Relaxed structures from a DFT study of B on C's site at the Si core of the basal 30° Shockley partial in SiC (P63mc)

They can include metastable forms and reference structures, such as a clean host or a free molecule. Learned potentials proposed many of the starting structures, and made any amorphous part.

The defect in the dipole's cell (BC447Si448, charge +1), relaxed in r2SCAN:
896
Lattice="19.1785 -20.1684 -0.681 18.2296 20.1684 0.7312 0 0 12.3107" pbc="T T T"
C 20.722 -0.31 0.029
Si 11.869 0.265 0.049
Si 17.147 0.312 0.04
Si 20.821 -2.202 0.143
C 15.398 -0.33 0.092
C 17.27 -17.957 0.183
Si 20.836 -17.333 0.189
C 20.887 -15.443 0.244
C 20.898 -5.352 0.246
Si 19.106 -4.729 0.233
C 19.055 -2.832 0.165
C 24.423 -2.792 0.175
Si 15.492 -2.219 0.197
Si 26.217 -2.152 0.207
C 15.553 -15.433 0.279
Si 19.116 -14.808 0.254
C 19.14 -12.914 0.287
C 24.501 -12.93 0.311
Si 15.588 -12.285 0.322
Si 20.927 -12.29 0.289
C 15.592 -10.403 0.324
C 20.931 -10.399 0.301
Si 17.37 -9.77 0.301
Si 22.714 -9.765 0.323
C 17.362 -7.879 0.285
C 22.706 -7.863 0.317
Si 15.583 -7.26 0.3
Si 20.92 -7.245 0.285
C 15.562 -5.375 0.274
C 26.271 -5.336 0.346
Si 13.782 -4.755 0.313
Si 24.48 -4.701 0.278
C 13.743 -2.862 0.278
Si 10.25 -2.317 0.338
C 13.806 -12.902 0.362
C 10.256 -10.391 0.428
C 26.287 -10.409 0.382
Si 12.037 -9.772 0.375
Si 28.071 -9.774 0.448
C 12.033 -7.892 0.357
Si 10.253 -7.283 0.418
Si 26.28 -7.228 0.385
C 10.249 -5.413 0.422
C 28.067 -7.864 0.473
Si 8.479 -4.783 0.496
Si 29.892 -4.705 0.544
C 8.487 -2.906 0.535
C 31.674 -5.351 0.589
C 29.965 -2.793 0.581
Si 4.998 -2.221 0.648
Si 8.667 0.248 0.591
C 3.22 -2.845 0.661
Si 31.758 -2.201 0.669
C 5.072 -0.328 0.746
C 31.851 -0.295 0.814
Si 3.325 0.312 0.772
Si 35.422 0.321 0.826
Si 30.132 0.38 0.877
C 3.424 2.201 0.869
Si 7.05 2.786 0.936
C 8.847 2.114 0.989
C 30.212 2.254 1.009
Si 33.747 2.849 0.951
C 7.09 4.683 0.994
Si 5.304 5.336 0.961
Si 7.112 7.856 1.038
Si 28.499 2.945 1.147
Si 10.698 5.295 1.122
Si 32.024 5.381 1.063
C 10.691 7.209 1.122
C 28.479 4.797 1.166
Si 26.705 5.423 1.25
C 26.709 7.294 1.237
Si 12.473 7.85 1.205
Si 28.486 7.909 1.174
C 12.466 9.75 1.213
Si 24.925 10.402 1.229
C 24.929 12.281 1.224
Si 12.472 12.919 1.245
C 24.997 2.272 1.335
C 12.498 4.682 1.26
C 23.181 4.758 1.331
Si 16.076 5.35 1.331
Si 21.399 5.378 1.35
C 16.053 7.246 1.285
C 21.384 7.267 1.314
Si 17.827 7.877 1.306
Si 23.152 7.901 1.289
C 17.818 9.766 1.293
C 23.149 9.778 1.268
Si 14.248 10.388 1.26
Si 19.595 10.401 1.293
C 14.254 12.29 1.278
C 19.604 12.293 1.299
Si 17.827 12.915 1.306
Si 23.158 12.911 1.27
C 17.853 14.805 1.335
C 23.174 14.792 1.299
Si 16.082 15.436 1.332
Si 21.41 15.432 1.334
C 14.342 2.189 1.427
C 19.708 2.217 1.438
Si 12.524 2.785 1.356
Si 17.916 2.838 1.434
Si 23.211 2.877 1.387
C 17.866 4.727 1.364
C 16.133 17.334 1.39
Si 17.924 17.962 1.41
Si 19.809 0.321 1.547
Si 25.098 0.394 1.484
C 18 19.859 1.488
C 18.063 -0.321 1.583
C 23.381 -0.293 1.554
Si 14.453 0.298 1.605
C 19.93 -17.96 1.713
Si 18.17 -17.327 1.731
C 16.395 -2.846 1.736
C 21.735 -2.818 1.703
Si 18.151 -2.21 1.692
Si 23.513 -2.194 1.701
C 12.664 -0.352 1.697
C 18.215 -15.439 1.787
Si 16.451 -14.802 1.818
Si 21.793 -14.816 1.793
C 21.818 -12.918 1.825
Si 18.254 -12.288 1.831
Si 23.607 -12.297 1.848
C 18.26 -10.401 1.838
Si 20.04 -9.768 1.837
C 14.694 -7.881 1.847
C 20.03 -7.872 1.825
Si 18.249 -7.252 1.817
C 18.226 -5.364 1.783
C 23.584 -5.334 1.82
Si 16.442 -4.739 1.795
Si 21.786 -4.718 1.779
B 27.205 -2.722 1.804
Si 12.829 -2.234 1.809
C 16.471 -12.912 1.851
Si 12.925 -12.272 1.911
C 12.926 -10.398 1.906
C 23.608 -10.4 1.867
Si 14.703 -9.769 1.866
Si 25.393 -9.766 1.912
C 25.386 -7.858 1.919
Si 12.914 -7.264 1.884
Si 23.6 -7.233 1.861
C 12.894 -5.379 1.868
Si 11.114 -4.757 1.944
Si 27.188 -4.688 1.904
Si 9.364 -9.771 1.976
C 9.362 -7.898 1.962
Si 7.589 -7.274 2.022
Si 28.972 -7.238 2.031
C 7.598 -5.4 2.045
C 28.988 -5.349 2.046
C 11.067 -2.832 1.951
Si 5.838 -4.749 2.104
Si 7.665 -2.259 2.116
Si 29.044 -2.17 2.127
Si 32.581 -4.725 2.15
C 5.876 -2.856 2.161
C 32.633 -2.822 2.213
Si 2.348 -2.209 2.211
C 7.826 -0.368 2.194
Si 34.432 -2.205 2.255
C 2.418 -0.314 2.288
C 34.511 -0.305 2.35
Si 0.667 0.318 2.308
Si 6.025 0.287 2.275
C 29.189 -0.242 2.375
Si 32.758 0.333 2.379
C 6.125 2.173 2.442
Si 4.344 2.819 2.425
C 32.845 2.222 2.484
C 4.394 4.711 2.484
Si 9.781 2.726 2.619
Si 31.106 2.876 2.557
C 9.792 4.643 2.625
C 31.125 4.755 2.607
Si 8.001 5.307 2.557
C 8.008 7.218 2.583
C 27.594 2.335 2.71
Si 29.371 5.418 2.691
C 29.374 7.291 2.701
Si 9.793 7.846 2.651
C 9.788 9.75 2.678
Si 11.572 10.386 2.743
Si 27.61 0.532 2.758
C 25.825 4.795 2.811
Si 13.395 5.328 2.801
C 13.376 7.229 2.76
C 24.043 7.285 2.826
Si 15.153 7.866 2.811
Si 20.491 7.888 2.85
Si 25.815 7.909 2.781
C 15.144 9.759 2.806
C 20.486 9.772 2.831
C 25.815 9.778 2.76
Si 16.924 10.395 2.829
Si 22.26 10.405 2.811
C 11.576 12.289 2.768
C 16.932 12.292 2.84
C 22.268 12.292 2.811
Si 15.152 12.914 2.827
Si 20.495 12.916 2.838
C 11.608 2.135 2.898
C 22.356 2.233 2.945
Si 25.821 2.934 2.854
C 15.192 4.713 2.871
C 20.527 4.738 2.901
Si 18.742 5.363 2.895
Si 24.046 5.405 2.855
C 18.721 7.256 2.853
C 15.179 14.808 2.856
C 20.517 14.802 2.867
Si 18.749 15.435 2.883
C 18.795 17.33 2.939
C 17.04 2.206 2.983
Si 15.239 2.824 2.955
Si 20.572 2.851 2.964
C 15.406 -0.334 3.136
C 20.707 -0.311 3.104
C 26.03 -0.242 3.094
Si 17.151 0.311 3.096
Si 22.449 0.338 3.067
C 19.051 -2.833 3.244
Si 20.815 -2.202 3.222
C 17.269 -17.956 3.259
Si 20.838 -17.333 3.265
C 20.888 -15.443 3.321
Si 19.116 -14.808 3.331
C 15.563 -5.376 3.348
C 20.896 -5.353 3.324
Si 19.105 -4.729 3.311
C 13.743 -2.867 3.334
C 24.419 -2.793 3.291
Si 15.492 -2.222 3.262
Si 26.219 -2.162 3.324
Si 11.793 0.255 3.298
C 15.552 -15.432 3.355
C 13.806 -12.901 3.439
C 19.141 -12.914 3.365
C 24.499 -12.927 3.389
Si 15.588 -12.284 3.398
Si 20.927 -12.29 3.366
C 15.592 -10.402 3.398
C 20.931 -10.399 3.379
Si 17.37 -9.77 3.378
Si 22.714 -9.766 3.4
C 12.033 -7.892 3.434
C 17.362 -7.879 3.361
C 22.705 -7.864 3.395
Si 15.583 -7.26 3.377
Si 20.919 -7.245 3.363
C 26.275 -5.33 3.447
Si 13.783 -4.757 3.385
Si 24.48 -4.7 3.362
C 10.257 -10.389 3.505
C 26.287 -10.409 3.461
Si 12.037 -9.771 3.451
Si 28.071 -9.774 3.527
Si 10.253 -7.284 3.486
Si 26.281 -7.225 3.473
C 10.248 -5.416 3.492
C 28.067 -7.864 3.551
Si 8.476 -4.789 3.584
Si 29.89 -4.702 3.609
C 8.475 -2.917 3.645
Si 10.229 -2.316 3.598
C 31.672 -5.348 3.667
C 3.22 -2.844 3.733
C 29.949 -2.786 3.682
Si 5 -2.221 3.717
Si 31.748 -2.196 3.761
C 5.082 -0.327 3.789
Si 3.329 0.311 3.829
Si 8.594 0.262 3.84
C 31.84 -0.29 3.901
Si 35.421 0.322 3.902
C 3.427 2.201 3.943
Si 30.11 0.385 3.988
Si 7.036 2.801 4.021
Si 33.745 2.85 4.028
Si 5.3 5.341 4.04
C 8.812 2.137 4.085
C 30.202 2.26 4.098
C 7.082 4.693 4.073
Si 32.023 5.382 4.142
Si 7.112 7.856 4.116
C 10.219 -0.507 4.161
Si 28.48 2.949 4.246
C 28.48 4.806 4.242
Si 10.7 5.295 4.196
C 10.691 7.209 4.199
C 12.504 4.687 4.331
Si 26.706 5.427 4.329
C 26.708 7.299 4.314
Si 12.473 7.85 4.283
Si 28.486 7.911 4.25
C 12.466 9.75 4.293
C 23.149 9.779 4.345
Si 14.248 10.389 4.338
Si 24.925 10.404 4.306
C 24.929 12.283 4.3
Si 12.472 12.92 4.32
Si 23.158 12.911 4.345
C 24.982 2.271 4.418
Si 12.538 2.795 4.428
C 17.865 4.725 4.442
C 23.178 4.76 4.41
Si 16.075 5.349 4.409
Si 21.398 5.38 4.428
C 16.052 7.245 4.363
C 21.383 7.269 4.391
Si 17.826 7.877 4.384
Si 23.15 7.903 4.367
C 17.818 9.766 4.371
Si 19.595 10.401 4.371
C 14.254 12.291 4.357
C 19.603 12.293 4.377
Si 17.827 12.915 4.384
C 17.853 14.805 4.413
C 23.174 14.793 4.372
Si 16.082 15.437 4.409
Si 21.41 15.432 4.409
C 14.359 2.191 4.499
C 19.705 2.216 4.518
Si 17.913 2.836 4.513
Si 23.207 2.877 4.466
C 16.133 17.334 4.467
Si 17.923 17.963 4.487
C 23.345 -0.29 4.619
Si 19.798 0.32 4.626
Si 25.066 0.382 4.568
C 17.998 19.859 4.565
C 18.045 -0.32 4.663
Si 14.538 0.297 4.667
C 19.933 -17.961 4.79
Si 18.17 -17.329 4.807
C 16.383 -2.842 4.814
C 21.721 -2.822 4.785
Si 18.142 -2.21 4.77
Si 23.488 -2.185 4.781
C 12.849 -0.367 4.754
C 18.215 -15.44 4.864
Si 16.45 -14.802 4.895
Si 21.79 -14.812 4.871
C 16.47 -12.911 4.929
C 21.816 -12.916 4.903
Si 18.253 -12.288 4.909
Si 23.606 -12.297 4.926
C 18.259 -10.401 4.916
C 23.608 -10.401 4.946
Si 14.709 -9.774 4.943
Si 20.039 -9.768 4.915
C 14.705 -7.893 4.925
C 20.029 -7.872 4.903
Si 18.246 -7.252 4.895
Si 23.597 -7.237 4.939
C 12.928 -5.418 4.946
C 18.222 -5.364 4.861
C 23.578 -5.34 4.899
Si 16.436 -4.737 4.873
Si 21.781 -4.721 4.858
C 27.189 -2.741 4.937
Si 12.874 -2.261 4.883
Si 12.926 -12.269 4.989
C 12.928 -10.395 4.983
Si 25.393 -9.768 4.992
C 9.365 -7.89 5.041
C 25.385 -7.86 5.001
Si 12.931 -7.284 4.961
Si 11.154 -4.836 5.019
Si 27.181 -4.672 4.983
C 11.168 -3.008 5.021
Si 9.366 -9.767 5.054
Si 7.588 -7.276 5.102
Si 28.964 -7.229 5.105
C 7.59 -5.405 5.125
C 28.973 -5.32 5.121
Si 5.829 -4.755 5.182
Si 32.583 -4.725 5.227
C 5.843 -2.87 5.24
Si 7.602 -2.251 5.198
Si 29.014 -2.164 5.206
C 32.64 -2.824 5.291
Si 2.355 -2.209 5.288
Si 34.435 -2.204 5.332
C 7.615 -0.358 5.294
C 2.436 -0.314 5.364
C 34.518 -0.305 5.423
Si 0.675 0.317 5.384
Si 5.929 0.303 5.366
C 29.146 -0.254 5.476
Si 32.77 0.335 5.452
C 6.1 2.187 5.522
Si 4.334 2.831 5.505
C 32.846 2.224 5.56
Si 31.105 2.877 5.635
C 4.388 4.719 5.562
Si 8.003 5.308 5.634
Si 9.8 2.739 5.687
C 9.798 4.651 5.702
C 31.127 4.758 5.686
C 8.009 7.218 5.661
Si 9.794 7.845 5.729
C 27.584 2.378 5.782
Si 29.375 5.428 5.764
C 13.375 7.227 5.839
C 29.376 7.299 5.777
C 9.788 9.751 5.756
C 25.816 9.782 5.838
Si 11.569 10.39 5.821
C 11.57 12.299 5.845
C 10.245 -0.515 5.9
Si 25.828 2.942 5.918
C 25.82 4.805 5.887
Si 13.393 5.325 5.882
Si 24.045 5.409 5.932
C 18.721 7.256 5.931
C 24.041 7.289 5.904
Si 15.153 7.865 5.889
Si 20.491 7.888 5.928
Si 25.815 7.912 5.859
C 15.144 9.758 5.884
C 20.486 9.773 5.909
Si 16.924 10.394 5.907
Si 22.261 10.406 5.889
C 16.932 12.291 5.918
C 22.269 12.293 5.889
Si 15.153 12.914 5.904
Si 20.495 12.917 5.916
C 15.179 14.808 5.933
C 20.518 14.803 5.945
C 11.639 2.153 5.958
C 22.355 2.233 6.026
Si 15.235 2.823 6.036
Si 20.572 2.851 6.043
C 15.191 4.712 5.952
C 20.527 4.738 5.979
Si 18.743 5.363 5.973
Si 18.751 15.436 5.961
C 18.798 17.331 6.016
C 25.943 -0.282 6.089
Si 22.445 0.338 6.141
Si 27.581 0.557 6.136
C 17.037 2.206 6.065
C 15.398 -0.33 6.248
C 20.704 -0.312 6.184
Si 11.869 0.265 6.204
Si 17.147 0.312 6.195
C 17.27 -17.957 6.336
Si 20.836 -17.333 6.344
C 19.047 -2.834 6.322
Si 20.809 -2.203 6.3
C 15.552 -15.433 6.433
C 20.886 -15.443 6.399
Si 19.115 -14.808 6.409
C 19.14 -12.914 6.442
Si 20.926 -12.29 6.444
C 17.362 -7.879 6.44
Si 20.917 -7.247 6.441
C 15.562 -5.375 6.429
C 20.894 -5.355 6.402
Si 19.103 -4.73 6.389
Si 24.47 -4.704 6.438
C 13.742 -2.862 6.433
C 24.426 -2.802 6.354
Si 15.491 -2.219 6.352
Si 26.204 -2.152 6.376
C 13.806 -12.9 6.517
C 24.501 -12.929 6.467
Si 15.587 -12.284 6.477
C 15.592 -10.402 6.479
C 20.931 -10.399 6.457
C 26.288 -10.409 6.539
Si 12.038 -9.77 6.531
Si 17.37 -9.77 6.456
Si 22.713 -9.766 6.478
C 12.033 -7.891 6.512
C 22.703 -7.865 6.474
Si 15.583 -7.259 6.455
Si 26.281 -7.22 6.547
C 26.277 -5.307 6.518
Si 13.782 -4.755 6.468
Si 10.25 -2.317 6.493
C 10.258 -10.389 6.583
Si 28.071 -9.772 6.603
C 28.066 -7.858 6.628
Si 10.253 -7.283 6.573
C 10.249 -5.413 6.577
C 31.672 -5.348 6.744
Si 8.479 -4.783 6.651
Si 29.892 -4.703 6.688
C 8.487 -2.906 6.69
C 29.937 -2.796 6.744
Si 8.667 0.247 6.746
C 3.219 -2.844 6.816
Si 4.998 -2.221 6.803
Si 31.754 -2.196 6.83
C 5.072 -0.328 6.901
Si 3.324 0.312 6.927
C 31.875 -0.295 6.97
Si 35.422 0.322 6.978
Si 30.146 0.352 7.039
C 3.424 2.202 7.024
C 8.848 2.113 7.144
Si 7.05 2.786 7.091
Si 33.746 2.849 7.104
C 7.09 4.683 7.149
Si 5.304 5.336 7.116
C 30.202 2.248 7.168
Si 32.023 5.383 7.219
Si 7.113 7.856 7.194
Si 28.485 2.982 7.296
C 28.49 4.832 7.319
Si 10.698 5.295 7.277
C 10.691 7.209 7.278
Si 28.487 7.911 7.329
C 12.498 4.682 7.415
Si 26.709 5.432 7.402
C 16.053 7.246 7.44
C 26.709 7.303 7.391
Si 12.472 7.851 7.361
Si 23.151 7.902 7.444
C 12.465 9.753 7.37
C 17.818 9.766 7.448
C 23.149 9.779 7.424
Si 14.248 10.389 7.416
Si 19.595 10.401 7.449
Si 24.925 10.403 7.385
C 14.253 12.291 7.434
C 24.929 12.282 7.379
Si 12.471 12.921 7.398
Si 23.158 12.911 7.425
C 24.997 2.258 7.489
Si 12.524 2.785 7.512
Si 23.217 2.872 7.542
C 17.866 4.727 7.52
C 23.182 4.757 7.487
Si 16.076 5.35 7.487
Si 21.4 5.377 7.506
C 21.384 7.267 7.469
Si 17.827 7.878 7.462
C 19.604 12.294 7.454
Si 17.827 12.915 7.461
C 17.853 14.805 7.49
C 23.174 14.792 7.455
Si 16.082 15.437 7.487
Si 21.41 15.432 7.489
C 16.133 17.335 7.544
Si 25.068 0.361 7.625
C 14.342 2.189 7.583
C 19.706 2.217 7.596
Si 17.916 2.838 7.591
Si 17.924 17.963 7.564
C 18 19.859 7.64
C 18.062 -0.321 7.742
C 23.346 -0.296 7.708
Si 19.806 0.322 7.707
Si 18.147 -2.211 7.849
Si 14.454 0.298 7.761
C 19.93 -17.96 7.868
Si 18.169 -17.328 7.885
C 18.215 -15.44 7.942
Si 21.793 -14.816 7.948
C 18.224 -5.365 7.939
Si 21.779 -4.722 7.935
C 16.392 -2.846 7.892
C 21.726 -2.823 7.859
Si 23.496 -2.189 7.857
C 12.665 -0.352 7.853
Si 16.45 -14.802 7.972
C 16.47 -12.912 8.006
C 21.818 -12.918 7.981
Si 18.253 -12.289 7.987
Si 23.607 -12.297 8.003
C 18.259 -10.402 7.994
C 23.609 -10.4 8.023
Si 14.704 -9.768 8.021
Si 20.039 -9.769 7.993
C 14.695 -7.88 8.003
C 20.029 -7.873 7.981
Si 12.914 -7.264 8.039
Si 18.247 -7.253 7.973
Si 23.596 -7.236 8.017
C 12.894 -5.379 8.024
C 23.578 -5.338 7.978
Si 16.44 -4.739 7.951
C 27.202 -2.72 7.977
Si 12.829 -2.234 7.965
Si 12.926 -12.269 8.068
C 12.928 -10.396 8.061
Si 9.364 -9.771 8.132
Si 25.393 -9.766 8.068
C 9.363 -7.898 8.118
C 25.386 -7.854 8.075
Si 11.114 -4.757 8.1
Si 27.186 -4.664 8.06
C 11.067 -2.832 8.107
Si 7.589 -7.274 8.178
Si 28.964 -7.228 8.184
C 7.598 -5.4 8.2
C 28.974 -5.318 8.199
Si 5.838 -4.749 8.259
Si 32.581 -4.726 8.306
C 5.876 -2.856 8.316
Si 7.665 -2.259 8.271
Si 29.048 -2.172 8.284
C 7.826 -0.368 8.35
C 32.633 -2.825 8.367
Si 2.349 -2.209 8.366
Si 34.435 -2.204 8.41
C 2.417 -0.314 8.443
Si 6.025 0.287 8.43
C 34.523 -0.306 8.505
Si 0.666 0.318 8.463
Si 32.774 0.33 8.534
Si 27.642 0.553 8.517
C 29.278 -0.292 8.579
C 6.125 2.173 8.597
C 32.849 2.22 8.637
Si 4.344 2.819 8.581
C 4.394 4.711 8.639
Si 31.106 2.871 8.704
Si 8.001 5.307 8.713
C 8.009 7.218 8.738
Si 9.781 2.726 8.775
C 9.792 4.643 8.78
C 31.127 4.754 8.763
Si 29.376 5.427 8.846
Si 9.793 7.847 8.806
C 9.787 9.753 8.833
C 27.623 2.375 8.862
C 13.376 7.23 8.916
C 29.377 7.298 8.86
Si 25.816 7.91 8.936
C 25.816 9.779 8.917
Si 11.569 10.39 8.899
C 11.569 12.3 8.923
Si 25.851 2.934 8.987
C 15.192 4.713 9.026
C 25.829 4.798 8.96
Si 13.395 5.328 8.956
Si 24.051 5.405 9.007
C 18.722 7.256 9.008
C 24.044 7.285 8.981
Si 15.154 7.866 8.967
Si 20.492 7.888 9.005
C 15.144 9.759 8.961
C 20.486 9.772 8.987
Si 16.925 10.395 8.984
Si 22.261 10.405 8.967
C 16.932 12.292 8.995
C 22.268 12.292 8.967
Si 15.152 12.914 8.982
Si 20.495 12.916 8.994
C 15.178 14.808 9.011
C 20.517 14.802 9.023
Si 18.75 15.436 9.038
C 11.608 2.135 9.054
C 17.039 2.206 9.139
C 22.359 2.232 9.102
Si 15.239 2.824 9.111
Si 20.573 2.85 9.12
C 20.528 4.738 9.057
Si 18.743 5.363 9.051
C 18.796 17.33 9.093
C 26.069 -0.242 9.191
Si 22.451 0.339 9.225
C 15.406 -0.334 9.293
C 20.709 -0.311 9.268
Si 17.151 0.311 9.254
C 17.271 -17.957 9.415
Si 20.837 -17.334 9.42
C 19.049 -2.833 9.4
C 24.446 -2.788 9.422
Si 15.491 -2.222 9.418
Si 20.812 -2.203 9.377
Si 26.237 -2.138 9.444
C 15.553 -15.433 9.511
C 20.887 -15.444 9.476
Si 19.116 -14.809 9.486
C 19.14 -12.914 9.52
C 24.499 -12.927 9.544
Si 20.926 -12.291 9.521
C 20.931 -10.4 9.534
Si 17.37 -9.771 9.534
C 17.362 -7.879 9.517
Si 15.583 -7.26 9.533
Si 20.917 -7.246 9.519
C 15.563 -5.375 9.504
C 20.894 -5.354 9.48
Si 13.783 -4.757 9.541
Si 19.103 -4.73 9.467
Si 24.476 -4.698 9.513
C 13.743 -2.867 9.491
Si 11.793 0.255 9.453
C 13.806 -12.901 9.595
Si 15.588 -12.284 9.553
C 15.592 -10.403 9.554
C 26.288 -10.409 9.615
Si 12.037 -9.771 9.607
Si 22.713 -9.767 9.556
C 12.033 -7.892 9.589
C 22.703 -7.866 9.551
Si 10.253 -7.284 9.642
Si 26.282 -7.22 9.623
C 10.248 -5.416 9.648
C 26.279 -5.305 9.588
C 10.257 -10.39 9.662
Si 28.07 -9.772 9.682
C 28.066 -7.857 9.706
Si 8.476 -4.789 9.74
C 31.673 -5.351 9.822
Si 29.892 -4.709 9.773
C 8.474 -2.917 9.801
C 29.938 -2.807 9.83
Si 10.229 -2.316 9.754
C 3.22 -2.844 9.888
Si 5 -2.221 9.872
Si 31.755 -2.198 9.914
C 5.081 -0.327 9.944
Si 3.329 0.311 9.985
Si 8.594 0.262 9.996
C 31.877 -0.297 10.064
Si 35.424 0.321 10.06
Si 30.148 0.355 10.103
C 3.427 2.201 10.098
C 8.812 2.137 10.24
C 30.219 2.241 10.25
Si 7.036 2.801 10.176
Si 33.747 2.849 10.182
C 7.082 4.693 10.228
Si 5.3 5.341 10.195
C 10.219 -0.507 10.316
Si 32.024 5.382 10.295
Si 7.112 7.856 10.271
Si 28.505 2.949 10.362
C 28.488 4.806 10.402
Si 10.7 5.295 10.351
C 10.691 7.209 10.354
Si 12.473 7.851 10.438
Si 28.487 7.91 10.409
C 12.465 9.753 10.447
C 12.504 4.687 10.486
Si 26.711 5.423 10.478
C 16.053 7.245 10.518
C 21.384 7.268 10.547
C 26.71 7.296 10.469
Si 17.826 7.877 10.54
Si 23.152 7.901 10.521
C 17.818 9.766 10.526
C 23.15 9.778 10.501
Si 14.248 10.389 10.493
Si 19.595 10.401 10.526
Si 24.926 10.403 10.462
C 14.253 12.291 10.511
C 19.604 12.293 10.532
C 24.929 12.283 10.456
Si 12.472 12.92 10.477
Si 17.827 12.915 10.539
Si 23.158 12.911 10.501
C 23.174 14.793 10.528
C 25 2.278 10.556
Si 12.537 2.795 10.583
Si 23.216 2.878 10.615
C 17.865 4.725 10.598
C 23.182 4.759 10.563
Si 16.075 5.349 10.564
Si 21.4 5.379 10.582
C 17.853 14.805 10.568
Si 16.083 15.436 10.565
Si 21.41 15.432 10.565
C 16.136 17.334 10.621
Si 17.925 17.962 10.642
Si 25.108 0.402 10.674
C 14.358 2.191 10.655
C 19.706 2.216 10.674
Si 17.914 2.836 10.669
C 18.001 19.858 10.722
C 18.048 -0.319 10.822
C 23.386 -0.29 10.779
Si 14.538 0.297 10.823
Si 19.802 0.321 10.786
C 19.933 -17.961 10.946
C 21.731 -2.818 10.929
Si 18.144 -2.209 10.926
Si 23.504 -2.189 10.928
C 12.849 -0.367 10.909
Si 18.171 -17.329 10.963
C 18.216 -15.44 11.02
Si 21.79 -14.812 11.026
C 18.222 -5.363 11.017
Si 16.436 -4.737 11.029
Si 21.784 -4.719 11.01
C 16.384 -2.842 10.971
C 27.187 -2.73 11.026
Si 12.874 -2.261 11.039
Si 16.45 -14.802 11.05
C 16.47 -12.911 11.084
C 21.816 -12.916 11.059
Si 12.925 -12.272 11.145
Si 18.254 -12.288 11.064
Si 23.606 -12.297 11.082
C 12.927 -10.397 11.139
C 18.259 -10.401 11.072
C 23.608 -10.402 11.101
Si 14.708 -9.775 11.099
Si 20.039 -9.768 11.071
Si 25.392 -9.769 11.143
C 14.705 -7.893 11.08
C 20.029 -7.872 11.059
C 25.384 -7.862 11.146
Si 12.93 -7.284 11.117
Si 18.246 -7.252 11.051
Si 23.598 -7.236 11.092
C 12.928 -5.418 11.101
C 23.581 -5.337 11.05
Si 27.178 -4.67 11.142
Si 9.365 -9.768 11.209
C 9.365 -7.89 11.196
Si 11.154 -4.836 11.174
C 11.168 -3.008 11.176
Si 7.588 -7.275 11.257
Si 28.962 -7.229 11.266
C 7.59 -5.405 11.281
C 28.971 -5.319 11.28
Si 5.829 -4.755 11.338
Si 32.585 -4.728 11.384
C 5.843 -2.87 11.396
C 32.646 -2.827 11.442
Si 7.602 -2.251 11.353
Si 2.355 -2.209 11.444
Si 29.017 -2.192 11.359
C 7.614 -0.358 11.45
Si 34.44 -2.205 11.486
C 2.437 -0.314 11.52
Si 0.676 0.317 11.541
Si 5.928 0.303 11.521
C 29.175 -0.278 11.595
C 34.524 -0.307 11.586
Si 32.777 0.332 11.61
C 6.1 2.187 11.677
C 32.853 2.221 11.717
Si 4.334 2.831 11.661
C 4.387 4.719 11.717
Si 9.8 2.739 11.842
Si 31.114 2.876 11.779
C 31.129 4.755 11.841
Si 8.003 5.308 11.789
C 8.009 7.218 11.816
Si 27.609 0.538 11.897
C 27.603 2.338 11.931
C 9.797 4.651 11.857
Si 29.375 5.419 11.922
C 29.376 7.291 11.938
Si 9.793 7.846 11.884
C 9.788 9.751 11.91
C 25.828 4.794 12.04
Si 13.393 5.325 12.037
C 13.375 7.227 11.994
Si 15.153 7.865 12.044
Si 25.817 7.909 12.014
C 15.144 9.758 12.038
C 25.817 9.78 11.994
Si 11.569 10.39 11.976
Si 22.261 10.406 12.044
C 11.569 12.299 12.001
C 22.269 12.293 12.044
C 10.245 -0.515 12.055
C 11.639 2.153 12.113
Si 25.827 2.935 12.072
C 15.19 4.712 12.107
C 20.529 4.737 12.133
Si 18.744 5.363 12.128
Si 24.048 5.405 12.086
C 18.722 7.256 12.086
C 24.044 7.285 12.059
Si 20.492 7.888 12.083
C 20.486 9.772 12.064
Si 16.925 10.394 12.062
C 16.932 12.291 12.073
Si 15.153 12.913 12.06
Si 20.496 12.917 12.071
C 15.18 14.806 12.088
C 20.519 14.803 12.1
Si 18.751 15.436 12.116
C 17.037 2.206 12.22
C 22.364 2.233 12.177
Si 15.235 2.823 12.191
Si 20.576 2.85 12.196
C 18.798 17.331 12.172
C 26.036 -0.238 12.282
Si 22.468 0.339 12.298
